Relaxed surfaces of In3Al5O12 (Ia-3d)

Miller indices refer to the conventional cell with roughly a = 12.0 Å. A slab's termination, or an adsorbate's site, needn't be the most stable one. Unless it was free, the lattice is the bulk crystal's, which may come from another functional.

A (210) slab (80 Al, 48 In and 192 O atoms), relaxed in r2SCAN with the first 128 atoms held:
320
Lattice="11.8337 0 0 0 26.4609 0 0 0 24.9806" pbc="T T F"
In 0 10.584 10.506
Al 5.917 10.584 10.506
Al 0 23.815 10.506
In 5.917 23.815 10.506
O 9.492 10.169 10.678
O 8.258 23.4 10.678
O 0.617 8.427 10.752
O 10.649 12.487 10.767
O 5.3 21.658 10.752
O 7.102 25.718 10.767
O 6.257 6.628 11.145
O 5.3 9.035 11.056
O 11.494 19.859 11.145
O 0.617 22.266 11.056
In 2.958 1.985 11.167
Al 8.875 1.985 11.167
O 6.257 3.956 11.189
Al 1.479 5.292 11.167
In 4.438 5.292 11.167
Al 7.396 5.292 11.167
In 10.354 5.292 11.167
In 2.958 8.6 11.167
Al 8.875 8.6 11.167
Al 2.958 11.907 11.167
Al 8.875 11.907 11.167
In 2.958 15.215 11.167
Al 8.875 15.215 11.167
O 11.494 17.187 11.189
In 1.479 18.523 11.167
Al 4.438 18.523 11.167
In 7.396 18.523 11.167
Al 10.354 18.523 11.167
In 2.958 21.83 11.167
Al 8.875 21.83 11.167
Al 2.958 25.138 11.167
Al 8.875 25.138 11.167
O 5.3 1.549 11.278
O 0.617 14.779 11.278
O 0.617 2.157 11.582
O 7.102 11.327 11.567
O 5.3 15.388 11.582
O 10.649 24.558 11.567
O 9.492 0.415 11.656
O 8.258 13.646 11.656
In 0 0 11.829
Al 5.917 0 11.829
Al 0 13.23 11.829
In 5.917 13.23 11.829
O 10.06 7.538 11.91
O 1.185 11.936 11.871
O 7.69 20.769 11.91
O 4.732 25.166 11.871
O 2.618 4.21 11.951
O 3.298 17.441 11.951
O 0.34 6.076 12.249
O 5.577 19.307 12.249
O 2.341 0.111 12.264
O 3.575 13.341 12.264
O 8.535 5.314 12.503
O 4.144 7.234 12.518
Al 0 7.938 12.49
Al 5.917 7.938 12.49
O 7.69 8.642 12.462
O 3.298 10.562 12.477
O 9.215 18.544 12.503
O 1.773 20.465 12.518
Al 0 21.169 12.49
Al 5.917 21.169 12.49
O 10.06 21.873 12.462
O 2.618 23.793 12.477
O 8.258 2.535 12.716
O 11.494 9.8 12.731
O 9.492 15.766 12.716
O 6.257 23.031 12.731
O 9.215 11.666 13.029
O 8.535 24.897 13.029
O 10.649 3.941 13.109
O 1.773 8.338 13.07
O 7.102 17.171 13.109
O 4.144 21.569 13.07
Al 0 2.646 13.152
In 5.917 2.646 13.152
In 0 15.877 13.152
Al 5.917 15.877 13.152
O 3.575 2.231 13.324
O 2.341 15.461 13.324
O 6.534 0.489 13.398
O 4.732 4.549 13.413
O 11.217 13.719 13.398
O 1.185 17.78 13.413
O 11.217 1.097 13.702
O 6.534 14.328 13.702
Al 2.958 0.662 13.813
In 8.875 0.662 13.813
Al 2.958 3.969 13.813
Al 8.875 3.969 13.813
Al 2.958 7.277 13.813
In 8.875 7.277 13.813
O 5.577 9.248 13.835
In 1.479 10.584 13.813
Al 4.438 10.584 13.813
In 7.396 10.584 13.813
Al 10.354 10.584 13.813
O 5.577 11.92 13.791
Al 2.958 13.892 13.813
In 8.875 13.892 13.813
Al 2.958 17.2 13.813
Al 8.875 17.2 13.813
Al 2.958 20.507 13.813
In 8.875 20.507 13.813
O 0.34 22.479 13.835
Al 1.479 23.815 13.813
In 4.438 23.815 13.813
Al 7.396 23.815 13.813
In 10.354 23.815 13.813
O 0.34 25.151 13.791
O 6.534 6.841 13.924
O 11.217 20.072 13.924
O 1.185 3.389 14.213
O 11.217 7.449 14.228
O 4.732 16.62 14.213
O 6.534 20.68 14.228
O 2.341 5.707 14.302
O 3.575 18.938 14.302
In 0 5.292 14.475
Al 5.917 5.292 14.475
Al 0 18.523 14.475
In 5.917 18.523 14.475
O 7.718 24.205 7.049
O 4.503 23.08 7.129
O 6.043 12.723 7.416
Al 5.998 23.87 7.433
O 11.626 25.92 7.437
O 9.624 5.184 7.463
O 8.027 18.251 7.471
O 3.178 1.433 7.574
O 2.737 14.55 7.588
O 2.101 24.361 7.634
O 2.889 11.74 7.738
Al 0.444 24.375 7.709
O 9.051 1.207 7.766
O 7.247 6.655 7.804
O 8.724 14.296 7.778
O 10.483 19.83 7.811
O 2.459 4.788 7.896
O 3.474 17.891 7.889
In 11.804 5.106 8.015
Al 6.132 5.374 8.008
In 5.793 18.139 7.958
Al 11.544 18.469 8.021
O 11.271 3.091 8.134
O 6.44 16.186 8.122
O 1.061 6.969 8.16
O 4.774 20.099 8.197
O 5.534 25.419 8.194
O 6.692 3.828 8.337
In 8.647 16.343 8.328
O 10.954 16.932 8.295
Al 3.198 23.109 8.263
Al 10.315 0.189 8.427
Al 4.403 0.358 8.388
Al 2.97 3.162 8.379
In 9.049 3.318 8.371
Al 1.607 13.189 8.415
In 4.379 13.336 8.393
Al 7.347 13.307 8.37
Al 2.932 16.186 8.363
O 5.718 1.436 8.527
Al 2.83 6.582 8.517
O 3.311 8.475 8.515
O 10.804 9.269 8.512
Al 2.872 10.204 8.48
O 0.318 14.462 8.524
Al 8.786 19.504 8.464
Al 3.033 19.616 8.546
In 1.532 0.39 8.619
O 4.74 6.225 8.628
Al 8.915 6.404 8.627
O 1.131 19.296 8.607
In 8.747 23.305 8.581
In 7.39 0.186 8.653
In 8.845 10.01 8.684
O 0.276 11.879 8.68
In 10.438 13.33 8.732
O 2.395 21.532 8.716
O 6.506 22.768 8.765
O 11.416 23.335 8.765
O 6.674 9.93 8.977
Al 11.725 7.919 9.142
O 8.555 12.069 9.128
O 7.311 20.197 9.113
Al 5.871 21.12 9.126
In 6.113 7.945 9.226
In 11.774 21.082 9.232
O 9.275 25.412 9.247
O 1.736 2.391 9.407
O 10.608 6.58 9.354
O 4.195 15.589 9.426
O 9.639 21.578 9.547
O 11.462 0.824 9.622
O 8.361 7.95 9.603
O 1.693 16.603 9.625
O 4.193 3.39 9.682
O 6.393 13.972 9.737
Al 11.823 15.809 9.736
O 3.321 0.001 9.785
Al 5.978 2.724 9.759
O 7.691 1.999 9.934
Al 11.783 2.696 9.877
O 8.507 5.187 9.873
O 2.627 13.257 9.908
O 10.081 15.18 9.937
Al 5.96 15.777 9.87
O 9.205 18.61 9.907
O 3.585 23.653 9.99
O 0.339 4.518 10.139
O 2.355 10.365 10.131
O 5.638 17.849 10.096
O 2.693 6.376 10.364
O 4.695 11.785 10.429
O 7.708 16.328 10.441
O 3.203 19.575 10.379
O 1.17 25.116 10.419
O 10.068 3.07 10.49
O 1.791 12.779 14.54
O 4.151 26.037 14.49
O 7.087 3.991 14.561
O 9.12 9.532 14.601
O 10.611 17.322 14.552
O 8.61 22.731 14.617
O 8.272 18.741 14.849
O 6.256 24.589 14.841
O 11.555 11.258 14.884
O 1.774 0.647 15.047
O 9.502 5.454 14.99
O 4.164 13.926 15.043
O 3.289 10.497 15.073
Al 0.043 13.33 15.111
O 8.544 15.849 15.072
O 2.591 23.92 15.108
Al 5.866 26.411 15.103
O 9.238 2.645 15.196
Al 5.906 13.298 15.245
O 0.477 15.135 15.244
Al 0.061 26.383 15.222
O 10.109 25.717 15.299
O 5.545 1.822 15.358
O 3.722 7.529 15.433
O 7.609 12.504 15.355
O 2.445 21.157 15.378
O 7.653 0.255 15.574
O 10.112 13.518 15.555
O 4.691 22.527 15.626
O 3.358 3.695 15.733
In 5.857 8.025 15.749
In 0.196 21.162 15.754
Al 5.808 21.188 15.839
Al 11.788 7.987 15.854
O 1.394 8.91 15.867
O 2.638 17.038 15.852
O 0.757 19.177 16.003
O 5.5 5.772 16.216
O 0.589 6.339 16.216
In 4.522 15.777 16.249
In 1.473 2.46 16.328
O 8.312 7.575 16.264
O 6.193 17.228 16.301
In 2.928 19.096 16.297
In 7.449 2.256 16.361
In 2.83 5.802 16.4
Al 8.949 9.491 16.434
O 7.048 9.811 16.374
Al 2.999 22.703 16.353
O 10.656 22.882 16.353
O 11.635 1.21 16.454
Al 2.869 9.603 16.516
O 6.235 14.645 16.457
Al 8.789 18.903 16.501
O 4.887 19.838 16.469
O 9.227 20.632 16.466
Al 8.747 22.525 16.464
Al 10.32 2.288 16.593
Al 4.398 2.457 16.554
Al 8.849 12.921 16.618
Al 1.43 15.8 16.61
In 10.296 15.771 16.587
Al 7.524 15.918 16.566
O 0.775 25.279 16.644
In 3.133 25.789 16.61
Al 8.887 25.945 16.602
Al 9.115 5.998 16.717
O 5.037 12.175 16.685
In 2.73 12.764 16.652
O 11.451 3.688 16.787
O 10.691 9.008 16.784
O 6.978 22.138 16.821
O 5.354 26.016 16.847
O 0.523 12.921 16.858
Al 5.627 10.637 16.959
In 11.71 10.968 17.022
Al 0.215 23.733 16.972
In 5.887 24.001 16.966
O 9.39 11.216 17.091
O 8.376 24.319 17.084
O 3.134 1.439 17.215
O 4.566 9.277 17.17
O 2.807 14.811 17.202
O 8.805 17.367 17.243
O 1.331 22.452 17.177
Al 6.361 4.732 17.271
O 8.018 4.746 17.346
O 9.095 1.213 17.407
O 8.654 14.557 17.393
O 5.709 3.187 17.543
Al 0.081 5.237 17.548
O 2.11 10.856 17.509
O 3.707 23.923 17.518
O 0.127 16.384 17.564
O 1.801 4.902 17.931
O 10.42 6.027 17.852

A (100) slab (80 Al, 48 In and 192 O atoms), relaxed in r2SCAN with the first 136 atoms held:
320
Lattice="11.8337 0 0 0 23.6673 0 0 0 26.1737" pbc="T T F"
O 10.06 0.34 10.991
O 1.773 5.577 10.991
O 7.69 6.257 10.991
O 4.144 11.494 10.991
O 10.06 12.174 10.991
O 1.773 17.411 10.991
O 7.69 18.09 10.991
O 4.144 23.327 10.991
O 0.617 1.773 11.268
O 11.217 4.144 11.268
O 5.3 7.69 11.268
O 6.534 10.06 11.268
O 0.617 13.607 11.268
O 11.217 15.977 11.268
O 5.3 19.524 11.268
O 6.534 21.894 11.268
Al 0 0 11.608
Al 5.917 0 11.608
In 2.958 1.479 11.608
Al 8.875 1.479 11.608
Al 2.958 4.438 11.608
In 8.875 4.438 11.608
Al 0 5.917 11.608
Al 5.917 5.917 11.608
In 2.958 7.396 11.608
Al 8.875 7.396 11.608
Al 2.958 10.354 11.608
In 8.875 10.354 11.608
Al 0 11.834 11.608
Al 5.917 11.834 11.608
In 2.958 13.313 11.608
Al 8.875 13.313 11.608
Al 2.958 16.271 11.608
In 8.875 16.271 11.608
Al 0 17.75 11.608
Al 5.917 17.75 11.608
In 2.958 19.23 11.608
Al 8.875 19.23 11.608
Al 2.958 22.188 11.608
In 8.875 22.188 11.608
O 5.3 1.773 11.948
O 6.534 4.144 11.948
O 0.617 7.69 11.948
O 11.217 10.06 11.948
O 5.3 13.607 11.948
O 6.534 15.977 11.948
O 0.617 19.524 11.948
O 11.217 21.894 11.948
O 7.69 0.34 12.225
O 4.144 5.577 12.225
O 10.06 6.257 12.225
O 1.773 11.494 12.225
O 7.69 12.174 12.225
O 4.144 17.411 12.225
O 10.06 18.09 12.225
O 1.773 23.327 12.225
O 9.492 2.618 12.793
O 2.341 3.298 12.793
O 8.258 8.535 12.793
O 3.575 9.215 12.793
O 9.492 14.452 12.793
O 2.341 15.132 12.793
O 8.258 20.369 12.793
O 3.575 21.049 12.793
In 0 2.958 13.087
Al 5.917 2.958 13.087
Al 0 8.875 13.087
In 5.917 8.875 13.087
In 0 14.792 13.087
Al 5.917 14.792 13.087
Al 0 20.709 13.087
In 5.917 20.709 13.087
O 11.494 0.617 13.381
O 0.34 5.3 13.381
O 6.257 6.534 13.381
O 5.577 11.217 13.381
O 11.494 12.451 13.381
O 0.34 17.133 13.381
O 6.257 18.368 13.381
O 5.577 23.05 13.381
O 3.298 1.185 13.949
O 8.535 4.732 13.949
O 2.618 7.102 13.949
O 9.215 10.649 13.949
O 3.298 13.019 13.949
O 8.535 16.565 13.949
O 2.618 18.936 13.949
O 9.215 22.482 13.949
O 7.102 2.341 14.226
O 4.732 3.575 14.226
O 10.649 8.258 14.226
O 1.185 9.492 14.226
O 7.102 14.175 14.226
O 4.732 15.409 14.226
O 10.649 20.092 14.226
O 1.185 21.326 14.226
In 1.479 0 14.566
Al 4.438 0 14.566
In 7.396 0 14.566
Al 10.354 0 14.566
Al 2.958 2.958 14.566
Al 8.875 2.958 14.566
Al 1.479 5.917 14.566
In 4.438 5.917 14.566
Al 7.396 5.917 14.566
In 10.354 5.917 14.566
Al 2.958 8.875 14.566
Al 8.875 8.875 14.566
In 1.479 11.834 14.566
Al 4.438 11.834 14.566
In 7.396 11.834 14.566
Al 10.354 11.834 14.566
Al 2.958 14.792 14.566
Al 8.875 14.792 14.566
Al 1.479 17.75 14.566
In 4.438 17.75 14.566
Al 7.396 17.75 14.566
In 10.354 17.75 14.566
Al 2.958 20.709 14.566
Al 8.875 20.709 14.566
O 1.185 2.341 14.906
O 10.649 3.575 14.906
O 4.732 8.258 14.906
O 7.102 9.492 14.906
O 1.185 14.175 14.906
O 10.649 15.409 14.906
O 4.732 20.092 14.906
O 7.102 21.326 14.906
O 9.215 1.185 15.183
O 2.618 4.732 15.183
O 8.535 7.102 15.183
O 3.298 10.649 15.183
O 9.215 13.019 15.183
O 2.618 16.565 15.183
O 8.535 18.936 15.183
O 3.298 22.482 15.183
O 5.497 4.612 6.947
O 6.333 13.133 6.953
O 6.118 0.955 7.091
O 5.715 16.793 7.094
Al 5.832 2.842 7.269
Al 5.999 14.905 7.269
O 0.27 0.905 7.416
In 11.824 2.962 7.411
O 11.571 5.028 7.382
O 0.265 12.724 7.383
In 0.009 14.789 7.41
O 11.563 16.845 7.416
O 9.23 7.17 7.994
O 2.605 10.582 7.994
O 9.205 18.915 8
O 2.628 22.502 8.001
O 8.805 1.197 8.071
O 3.002 4.64 8.099
Al 4.527 5.537 8.126
Al 7.309 12.213 8.132
O 8.833 13.111 8.1
O 3.027 16.553 8.074
Al 7.294 0.273 8.254
O 4.53 2.434 8.348
O 7.147 3.195 8.347
O 4.683 14.554 8.345
Al 4.538 17.477 8.256
O 10.464 21.427 8.349
Al 10.364 5.89 8.429
O 3.756 7.136 8.413
O 1.35 8.073 8.412
O 10.488 9.673 8.411
O 8.085 10.618 8.422
Al 1.469 11.86 8.432
O 7.301 15.31 8.351
O 1.366 19.995 8.352
Al 1.446 0.037 8.494
Al 10.387 17.713 8.494
In 1.521 6.009 8.635
Al 3.032 8.848 8.639
Al 8.804 8.9 8.64
In 10.313 11.735 8.632
In 1.557 17.942 8.615
O 3.732 19.031 8.581
O 8.097 22.385 8.58
In 10.276 23.481 8.618
In 7.412 17.768 8.7
Al 8.786 20.641 8.669
Al 3.047 20.78 8.67
In 4.421 23.655 8.701
Al 8.807 2.87 8.832
In 7.45 6.071 8.784
In 4.385 11.679 8.781
Al 3.024 14.879 8.833
Al 2.951 2.999 8.894
Al 8.882 14.752 8.894
O 10.566 2.575 9.037
O 9.121 4.72 8.978
O 7.113 8.146 8.962
O 4.723 9.607 8.962
O 2.713 13.029 8.988
O 1.267 15.173 9.038
O 7.091 19.899 8.959
O 4.742 21.518 8.959
O 1.207 3.382 9.07
O 10.626 14.371 9.071
O 2.585 1.188 9.223
O 9.246 16.562 9.222
O 5.606 5.315 9.637
O 6.229 12.438 9.643
O 6.283 0.608 9.759
O 11.426 6.445 9.755
O 0.405 11.31 9.756
O 5.549 17.14 9.761
O 11.487 18.33 9.753
In 11.832 20.714 9.828
O 0.347 23.083 9.752
In -0.001 8.868 9.856
Al 5.916 8.873 10.003
Al 5.917 20.711 9.985
In 5.914 2.927 10.125
In 5.92 14.824 10.12
Al 11.801 2.944 10.187
Al 0.032 14.806 10.185
O 9.346 8.633 10.426
O 2.488 9.119 10.424
O 9.376 20.449 10.432
O 2.46 20.966 10.434
O 8.257 2.673 10.524
O 3.63 3.287 10.523
O 8.204 14.464 10.526
O 3.578 15.077 10.526
O 5.625 0.606 15.666
O 6.133 5.549 15.719
O 0.291 6.585 15.657
O 11.502 11.096 15.68
O 5.633 12.48 15.684
O 6.158 17.262 15.689
O 11.547 22.974 15.727
O 0.339 18.511 15.823
Al 5.921 8.867 16.044
Al 5.933 20.682 16.012
In 11.795 20.781 15.981
In 11.817 8.812 16.129
In 5.994 14.74 16.114
In 6.01 2.868 16.231
Al 0.035 2.996 16.169
O 8.161 3.464 16.243
Al 0.028 14.809 16.157
O 3.475 2.394 16.303
O 3.578 14.296 16.275
O 8.121 15.207 16.279
O 2.487 8.493 16.52
O 2.565 20.402 16.514
O 9.55 20.937 16.469
O 9.593 9.084 16.743
O 9.907 17.289 16.777
O 7.722 23.129 16.926
O 9.898 5.549 16.974
O 11.264 1.648 17.062
O 0.684 4.363 17.133
O 5.859 10.242 17.129
O 1.709 12.196 17.056
O 11.245 13.467 17.061
O 0.665 16.166 17.124
O 5.468 21.958 17.137
Al 11.618 5.845 17.24
O 6.323 19.431 17.208
Al 6.009 0.121 17.344
O 6.279 7.647 17.266
Al 11.568 17.608 17.326
O 1.724 0.136 17.435
Al 11.741 11.755 17.368
Al 5.756 11.959 17.396
Al 5.911 17.55 17.432
In 3.232 22.25 17.438
Al 11.722 23.655 17.444
Al 5.807 5.786 17.474
In 8.613 7.323 17.45
In 2.849 10.412 17.471
O 4.064 18.026 17.487
In 8.756 19.137 17.464
In 8.966 1.528 17.586
In 3.077 4.235 17.58
In 3.136 16.083 17.554
Al 8.714 16.179 17.624
O 5.215 4.126 17.656
Al 8.694 4.363 17.676
O 3.949 6.271 17.721
Al 2.944 13.349 17.659
In 9.153 13.353 17.726
O 5.352 15.869 17.723
Al 8.914 22.128 17.675
Al 2.996 1.466 17.772
O 6.798 1.618 17.815
O 7.146 12.837 17.789
O 11.464 7.433 17.898
O 0.663 10.044 17.9
Al 3.103 19.41 17.927
O 0.334 21.483 17.971
O 4.304 0.276 18.085
O 7.527 5.645 18.142
Al 3.027 7.702 18.133
O 10.082 11.486 18.15
O 4.133 12.075 18.053
O 7.608 17.49 18.126
O 10.109 23.295 18.183
O 10.861 18.932 18.389
Al 9.6 9.842 18.536
O 9.335 3.178 18.706
O 9.371 15.09 18.737
O 2.546 2.734 18.823
O 4.051 9.052 18.774
O 2.559 14.592 18.766
O 1.667 18.932 18.775
Al 0.338 19.97 18.753
In 6.029 20.774 18.815
O 8.082 20.914 18.767
In 6.06 9.058 18.87
O 3.989 20.617 18.928
O 8.052 9.009 18.965
Al 0.29 8.599 19.054
O 1.792 7.803 19.315
O 10.678 9.217 19.721
